Relaxed structures from a DFT study of BF3 adsorbed on α-cristobalite SiO2(101) with 4.9 single silanols per nm²

They can include metastable forms and reference structures, such as a clean host or a free molecule. Learned potentials proposed many of the starting structures, and made any amorphous part.

A slab (BF3H16O64Si32), relaxed in r2SCAN+rVV10 with the first 40 atoms held:
116
Lattice="12.8567 0 0 -2.0524 12.6918 0 0 0 25" pbc="T T F"
H 7.08 2.814 5
H 3.353 5.987 5
H -0.375 9.16 5
H 8.755 12.333 5
H 1.73 0.184 5.474
H 10.859 3.357 5.474
H 7.132 6.53 5.474
H 3.405 9.703 5.474
O 5.86 1.102 6.332
O 2.133 4.275 6.332
O 11.262 7.448 6.332
O 7.535 10.621 6.332
Si 6.589 2.542 6.355
Si 2.862 5.715 6.355
Si -0.866 8.888 6.355
Si 8.264 12.061 6.355
Si 2.254 0.294 6.843
O 9.267 0.518 6.773
Si 11.383 3.467 6.843
O 5.539 3.691 6.773
Si 7.656 6.64 6.843
O 1.812 6.864 6.773
Si 3.929 9.813 6.843
O 10.941 10.037 6.773
O 0 2.816 6.898
O 9.129 5.989 6.898
O 5.402 9.162 6.898
O 1.675 12.335 6.898
Si 5.232 0.017 7.345
O 2.383 1.84 7.29
Si 1.505 3.19 7.345
O 11.512 5.013 7.29
Si 10.634 6.363 7.345
O 7.785 8.186 7.29
Si 6.907 9.536 7.345
O 4.058 11.358 7.29
O 7.806 2.577 7.414
O 4.078 5.75 7.414
O 0.351 8.923 7.414
O 9.48 12.096 7.414
Si 10.773 11.235 7.85
Si 9.107 1.719 7.852
O 10.408 2.674 7.865
Si 5.379 4.895 7.854
O 6.682 5.849 7.862
Si 1.65 8.066 7.855
O 2.954 9.02 7.863
O -0.775 12.186 7.866
O 5.239 0.632 8.838
O 1.535 3.807 8.837
O 10.666 7.007 8.821
O 6.951 10.191 8.815
O 10.512 10.65 9.329
O 8.918 1.147 9.355
O 5.199 4.354 9.366
O 1.46 7.507 9.36
O 9.261 5.292 10.22
O 5.512 8.473 10.173
Si 6.296 9.886 10.246
Si 4.574 0.38 10.286
O 0.118 2.115 10.261
Si 0.889 3.54 10.291
Si 10.014 6.726 10.264
O 1.725 11.667 10.271
O -0.136 4.742 10.634
O 8.967 7.903 10.615
O 5.251 11.068 10.61
O 3.61 1.613 10.654
Si 11.048 10.806 10.848
Si 9.425 1.337 10.883
Si 5.688 4.549 10.9
Si 1.939 7.7 10.897
O -0.342 10.154 10.954
O 10.889 0.716 11.108
O 7.163 3.94 11.119
O 3.426 7.108 11.109
O 9.519 2.89 11.297
O 5.796 6.11 11.323
O 2.044 9.257 11.32
O -1.659 12.361 11.255
O 5.772 0.364 11.385
Si 12.443 1.061 11.381
O 2.043 3.56 11.425
Si 8.713 4.288 11.377
O 11.181 6.755 11.381
Si 4.966 7.491 11.351
O 7.441 9.91 11.381
Si 1.151 10.607 11.369
Si 5.057 12.24 11.69
O 8.372 0.525 11.824
Si 3.389 2.742 11.802
O 4.648 3.756 11.842
Si -0.364 5.887 11.759
O 0.915 6.874 11.837
Si 8.75 9.032 11.758
O 10.027 10.019 11.829
O 8.935 4.999 12.825
O 5.175 8.3 12.763
O 1.17 11.312 12.815
O -0.211 1.716 12.855
H 4.941 10.434 13.09
O 4.835 11.405 13.139
O 3.101 2.075 13.247
H 9.827 4.933 13.192
O -0.737 5.204 13.188
H 6.04 8.185 13.183
O 8.378 8.327 13.174
H 0.653 1.587 13.267
H 8.733 7.448 13.346
H -0.286 4.391 13.436
H 1.762 11.028 13.526
H 3.763 1.482 13.625
F 5.606 0.411 14.21
B 4.068 11.879 14.535
F 3.107 10.903 14.689
F 5.015 11.876 15.483

A slab (BF3H16O64Si32), relaxed in r2SCAN+rVV10 with the first 40 atoms held:
116
Lattice="12.8567 0 0 -2.0524 12.6918 0 0 0 25" pbc="T T F"
H 7.08 2.814 5
H 3.353 5.987 5
H -0.375 9.16 5
H 8.755 12.333 5
H 1.73 0.184 5.474
H 10.859 3.357 5.474
H 7.132 6.53 5.474
H 3.405 9.703 5.474
O 5.86 1.102 6.332
O 2.133 4.275 6.332
O 11.262 7.448 6.332
O 7.535 10.621 6.332
Si 6.589 2.542 6.355
Si 2.862 5.715 6.355
Si -0.866 8.888 6.355
Si 8.264 12.061 6.355
Si 2.254 0.294 6.843
O 9.267 0.518 6.773
Si 11.383 3.467 6.843
O 5.539 3.691 6.773
Si 7.656 6.64 6.843
O 1.812 6.864 6.773
Si 3.929 9.813 6.843
O 10.941 10.037 6.773
O 0 2.816 6.898
O 9.129 5.989 6.898
O 5.402 9.162 6.898
O 1.675 12.335 6.898
Si 5.232 0.017 7.345
O 2.383 1.84 7.29
Si 1.505 3.19 7.345
O 11.512 5.013 7.29
Si 10.634 6.363 7.345
O 7.785 8.186 7.29
Si 6.907 9.536 7.345
O 4.058 11.358 7.29
O 7.806 2.577 7.414
O 4.078 5.75 7.414
O 0.351 8.923 7.414
O 9.48 12.096 7.414
Si 1.651 8.063 7.845
Si 9.104 1.718 7.856
O 10.407 2.672 7.864
Si 5.38 4.893 7.852
O 6.679 5.851 7.861
O 2.948 9.026 7.864
Si 10.783 11.235 7.854
O -0.775 12.195 7.862
O 5.201 0.676 8.822
O 1.512 3.837 8.819
O 10.641 7.011 8.824
O 6.939 10.196 8.813
O 1.472 7.459 9.332
O 10.646 10.621 9.345
O 8.895 1.146 9.354
O 5.204 4.325 9.352
O 5.421 8.59 10.221
Si 6.238 9.986 10.242
Si 4.547 0.526 10.284
O 0.003 2.277 10.295
Si 0.833 3.664 10.27
O 9.189 5.389 10.281
Si 9.97 6.807 10.274
O 1.675 11.811 10.327
O 5.232 11.217 10.533
O -0.157 4.91 10.559
O 8.964 8.032 10.594
O 3.567 1.745 10.653
Si 9.376 1.367 10.889
Si 5.674 4.592 10.882
Si 1.944 7.716 10.857
Si 11.058 10.915 10.887
O 10.844 0.757 11.121
O 2.064 9.312 11.119
O -1.68 12.497 11.125
O 9.489 2.936 11.244
O 7.13 3.965 11.164
O 5.814 6.171 11.194
O 3.41 7.128 11.153
O -0.331 10.317 11.256
Si 1.225 10.654 11.347
O 5.738 0.512 11.375
Si 12.388 1.158 11.376
O 1.997 3.72 11.384
Si 8.681 4.324 11.403
O 11.132 6.853 11.402
Si 4.959 7.526 11.361
O 7.381 10 11.385
Si -0.393 5.997 11.738
Si 8.717 9.156 11.739
Si 4.987 12.309 11.703
Si 3.321 2.885 11.799
O 4.598 3.878 11.845
O 0.873 7.006 11.833
O 9.979 10.165 11.825
O 8.326 0.579 11.85
O 5.197 8.203 12.823
O -0.234 1.734 12.871
O 8.923 4.963 12.878
O 1.687 11.172 12.884
H 2.662 11.234 13.038
O -0.732 5.265 13.148
O 4.526 11.514 13.064
O 2.967 2.278 13.241
H 9.825 4.913 13.219
H 6.096 8.145 13.174
O 8.355 8.457 13.162
H 0.558 1.426 13.329
H 4.988 10.701 13.299
H -0.199 4.511 13.42
H 8.869 7.697 13.451
F -0.31 12.221 13.64
H 3.482 1.611 13.714
B 0.858 11.759 14.179
F 3.748 0.071 14.618
F 0.729 10.731 15.034

A slab (BF3H16O64Si32), relaxed in r2SCAN+rVV10 with the first 40 atoms held:
116
Lattice="12.8567 0 0 -2.0524 12.6918 0 0 0 25" pbc="T T F"
H 7.08 2.814 5
H 3.353 5.987 5
H -0.375 9.16 5
H 8.755 12.333 5
H 1.73 0.184 5.474
H 10.859 3.357 5.474
H 7.132 6.53 5.474
H 3.405 9.703 5.474
O 5.86 1.102 6.332
O 2.133 4.275 6.332
O 11.262 7.448 6.332
O 7.535 10.621 6.332
Si 6.589 2.542 6.355
Si 2.862 5.715 6.355
Si -0.866 8.888 6.355
Si 8.264 12.061 6.355
Si 2.254 0.294 6.843
O 9.267 0.518 6.773
Si 11.383 3.467 6.843
O 5.539 3.691 6.773
Si 7.656 6.64 6.843
O 1.812 6.864 6.773
Si 3.929 9.813 6.843
O 10.941 10.037 6.773
O 0 2.816 6.898
O 9.129 5.989 6.898
O 5.402 9.162 6.898
O 1.675 12.335 6.898
Si 5.232 0.017 7.345
O 2.383 1.84 7.29
Si 1.505 3.19 7.345
O 11.512 5.013 7.29
Si 10.634 6.363 7.345
O 7.785 8.186 7.29
Si 6.907 9.536 7.345
O 4.058 11.358 7.29
O 7.806 2.577 7.414
O 4.078 5.75 7.414
O 0.351 8.923 7.414
O 9.48 12.096 7.414
Si 1.654 8.066 7.848
Si 10.781 11.237 7.849
Si 9.105 1.717 7.851
O 10.409 2.673 7.866
Si 5.374 4.89 7.855
O 6.68 5.842 7.864
O 2.952 9.025 7.861
O -0.778 12.199 7.864
O 5.263 0.677 8.814
O 1.49 3.847 8.818
O 10.654 6.973 8.84
O 6.929 10.18 8.824
O 8.926 1.121 9.343
O 5.149 4.315 9.349
O 1.488 7.491 9.344
O 10.601 10.654 9.345
O 1.725 11.727 10.21
Si 4.584 0.437 10.251
O 0.076 2.238 10.32
Si 0.857 3.667 10.285
O 9.169 5.384 10.322
Si 10.005 6.772 10.303
O 5.528 8.493 10.257
Si 6.277 9.928 10.275
O 3.57 1.649 10.582
O 9.014 8.013 10.606
O 5.242 11.123 10.612
O -0.151 4.864 10.652
Si 9.381 1.341 10.88
Si 5.661 4.496 10.877
Si 1.981 7.744 10.867
Si 11.097 10.866 10.872
O 7.13 3.856 11.043
O 10.869 0.744 11.13
O 3.44 7.108 11.125
O -0.289 10.265 11.121
O 9.509 2.907 11.234
O 2.126 9.32 11.194
O -1.636 12.452 11.203
Si 12.41 1.1 11.324
O 5.798 6.056 11.266
Si 1.256 10.667 11.35
O 5.743 0.435 11.378
O 2.055 3.677 11.363
Si 8.654 4.27 11.378
O 11.157 6.791 11.434
Si 4.991 7.451 11.387
O 7.445 9.979 11.394
Si 3.33 2.763 11.733
Si 5.005 12.259 11.746
O 8.338 0.555 11.825
Si -0.333 5.999 11.817
O 0.904 7.035 11.824
Si 8.77 9.127 11.757
O 10.041 10.128 11.843
O 4.635 3.708 11.857
O 1.474 11.345 12.813
O -0.171 1.702 12.88
O 8.847 4.891 12.867
O 5.216 8.117 12.854
H 0.765 1.843 13.14
O 2.854 2.023 13.11
H 6.113 8.062 13.21
O 8.42 8.421 13.179
H 2.369 11.289 13.174
O 4.63 11.571 13.171
O -0.383 5.377 13.293
H 3.274 1.19 13.354
H 5.104 10.776 13.435
H 9.217 4.299 13.529
H 11.899 4.631 13.508
H 8.957 7.674 13.463
F 11 3.114 13.864
F 10.8 0.856 14.076
B 11.641 1.907 14.146
F 12.467 1.976 15.207

A slab (BF3H16O64Si32), relaxed in r2SCAN+rVV10 with the first 40 atoms held:
116
Lattice="12.8567 0 0 -2.0524 12.6918 0 0 0 25" pbc="T T F"
H 7.08 2.814 5
H 3.353 5.987 5
H -0.375 9.16 5
H 8.755 12.333 5
H 1.73 0.184 5.474
H 10.859 3.357 5.474
H 7.132 6.53 5.474
H 3.405 9.703 5.474
O 5.86 1.102 6.332
O 2.133 4.275 6.332
O 11.262 7.448 6.332
O 7.535 10.621 6.332
Si 6.589 2.542 6.355
Si 2.862 5.715 6.355
Si -0.866 8.888 6.355
Si 8.264 12.061 6.355
Si 2.254 0.294 6.843
O 9.267 0.518 6.773
Si 11.383 3.467 6.843
O 5.539 3.691 6.773
Si 7.656 6.64 6.843
O 1.812 6.864 6.773
Si 3.929 9.813 6.843
O 10.941 10.037 6.773
O 0 2.816 6.898
O 9.129 5.989 6.898
O 5.402 9.162 6.898
O 1.675 12.335 6.898
Si 5.232 0.017 7.345
O 2.383 1.84 7.29
Si 1.505 3.19 7.345
O 11.512 5.013 7.29
Si 10.634 6.363 7.345
O 7.785 8.186 7.29
Si 6.907 9.536 7.345
O 4.058 11.358 7.29
O 7.806 2.577 7.414
O 4.078 5.75 7.414
O 0.351 8.923 7.414
O 9.48 12.096 7.414
Si 9.108 1.72 7.849
Si 10.773 11.235 7.848
O 10.409 2.675 7.865
Si 5.379 4.894 7.856
O 6.681 5.849 7.862
Si 1.649 8.065 7.855
O 2.952 9.021 7.863
O -0.773 12.184 7.867
O 5.234 0.62 8.843
O 1.544 3.82 8.83
O 10.669 7.007 8.82
O 6.935 10.191 8.819
O 10.505 10.649 9.325
O 8.929 1.144 9.35
O 5.206 4.344 9.365
O 1.463 7.49 9.353
O 0.175 2.1 10.248
O 9.272 5.289 10.219
O 5.521 8.468 10.194
Si 4.611 0.395 10.312
Si 0.91 3.542 10.286
Si 10.025 6.722 10.266
Si 6.301 9.882 10.261
O 1.799 11.667 10.385
O -0.137 4.721 10.638
O 8.979 7.898 10.625
O 3.625 1.612 10.675
O 5.252 11.056 10.655
Si 11.07 10.792 10.834
Si 9.471 1.336 10.867
Si 5.711 4.538 10.896
Si 1.953 7.676 10.888
O -0.322 10.125 10.894
O 10.939 0.717 11.069
O 7.184 3.921 11.106
O 3.439 7.076 11.09
O -1.618 12.345 11.244
O 9.553 2.888 11.283
O 5.822 6.098 11.312
O 2.061 9.231 11.306
O 5.837 0.437 11.384
Si 12.491 1.048 11.364
O 2.069 3.583 11.413
Si 8.732 4.275 11.372
O 11.194 6.746 11.381
Si 4.974 7.468 11.356
O 7.461 9.91 11.382
Si 1.148 10.566 11.394
Si 5.101 12.271 11.691
O 8.446 0.506 11.815
Si 3.403 2.757 11.807
Si -0.355 5.873 11.759
O 0.931 6.849 11.83
Si 8.771 9.034 11.761
O 10.054 10.014 11.825
O 4.676 3.75 11.851
O -0.173 1.702 12.839
O 8.946 4.977 12.824
O 5.157 8.246 12.785
O 1.004 11.124 12.892
H 9.836 4.91 13.197
O -0.728 5.197 13.192
H 6.022 8.147 13.207
O 8.402 8.343 13.185
H 4.859 10.566 13.248
O 4.811 11.536 13.183
H 0.688 1.578 13.256
O 3.087 2.103 13.255
H -0.268 4.392 13.448
H 8.778 7.477 13.375
H 1.722 11.526 13.396
H 3.758 1.564 13.69
F 2.89 12.55 14.244
F 6.996 0.79 14.512
B 4.243 12.33 14.516
F 4.451 11.459 15.518

A slab (BF3H16O64Si32), relaxed in r2SCAN+rVV10 with the first 40 atoms held:
116
Lattice="12.8567 0 0 -2.0524 12.6918 0 0 0 25" pbc="T T F"
H 7.08 2.814 5
H 3.353 5.987 5
H -0.375 9.16 5
H 8.755 12.333 5
H 1.73 0.184 5.474
H 10.859 3.357 5.474
H 7.132 6.53 5.474
H 3.405 9.703 5.474
O 5.86 1.102 6.332
O 2.133 4.275 6.332
O 11.262 7.448 6.332
O 7.535 10.621 6.332
Si 6.589 2.542 6.355
Si 2.862 5.715 6.355
Si -0.866 8.888 6.355
Si 8.264 12.061 6.355
Si 2.254 0.294 6.843
O 9.267 0.518 6.773
Si 11.383 3.467 6.843
O 5.539 3.691 6.773
Si 7.656 6.64 6.843
O 1.812 6.864 6.773
Si 3.929 9.813 6.843
O 10.941 10.037 6.773
O 0 2.816 6.898
O 9.129 5.989 6.898
O 5.402 9.162 6.898
O 1.675 12.335 6.898
Si 5.232 0.017 7.345
O 2.383 1.84 7.29
Si 1.505 3.19 7.345
O 11.512 5.013 7.29
Si 10.634 6.363 7.345
O 7.785 8.186 7.29
Si 6.907 9.536 7.345
O 4.058 11.358 7.29
O 7.806 2.577 7.414
O 4.078 5.75 7.414
O 0.351 8.923 7.414
O 9.48 12.096 7.414
Si 10.774 11.235 7.849
Si 9.107 1.719 7.853
O 10.408 2.674 7.865
Si 5.379 4.895 7.855
O 6.682 5.848 7.862
Si 1.65 8.066 7.855
O 2.954 9.02 7.863
O -0.775 12.186 7.865
O 5.241 0.633 8.837
O 1.534 3.807 8.837
O 10.664 7.005 8.822
O 6.952 10.191 8.816
O 10.513 10.648 9.328
O 8.92 1.145 9.355
O 5.2 4.355 9.367
O 1.461 7.508 9.359
O 9.262 5.291 10.226
O 5.52 8.469 10.177
Si 6.299 9.886 10.247
Si 4.577 0.381 10.286
O 0.115 2.119 10.263
Si 0.888 3.543 10.291
Si 10.015 6.725 10.266
O 1.729 11.668 10.271
O -0.135 4.745 10.634
O 8.968 7.903 10.619
O 5.25 11.065 10.61
O 3.609 1.612 10.652
Si 11.052 10.805 10.845
Si 9.426 1.335 10.884
Si 5.688 4.547 10.903
Si 1.942 7.701 10.896
O -0.338 10.154 10.95
O 10.892 0.716 11.111
O 7.163 3.938 11.122
O 3.428 7.107 11.105
O -1.655 12.362 11.248
O 9.518 2.888 11.299
O 5.796 6.107 11.329
O 2.048 9.257 11.319
O 5.774 0.367 11.384
Si 12.446 1.06 11.381
O 2.044 3.563 11.422
Si 8.713 4.285 11.38
O 11.182 6.756 11.383
Si 4.968 7.489 11.353
O 7.444 9.913 11.382
Si 1.155 10.607 11.368
Si 5.057 12.239 11.69
O 8.374 0.521 11.824
Si 3.387 2.741 11.8
O 4.649 3.751 11.843
Si -0.362 5.89 11.76
O 0.917 6.877 11.837
Si 8.754 9.036 11.759
O 10.033 10.02 11.828
O 8.935 4.993 12.83
O 5.171 8.298 12.767
O 1.172 11.313 12.813
O -0.2 1.708 12.857
H 4.932 10.435 13.095
O 4.83 11.407 13.14
O 3.093 2.073 13.244
H 9.828 4.927 13.197
O -0.733 5.211 13.191
H 6.034 8.184 13.19
O 8.382 8.336 13.178
H 0.669 1.584 13.259
H 8.745 7.462 13.358
H -0.262 4.414 13.453
H 1.764 11.029 13.524
H 3.752 1.479 13.623
F 5.602 0.416 14.212
B 4.065 11.885 14.535
F 3.104 10.907 14.689
F 5.012 11.881 15.483
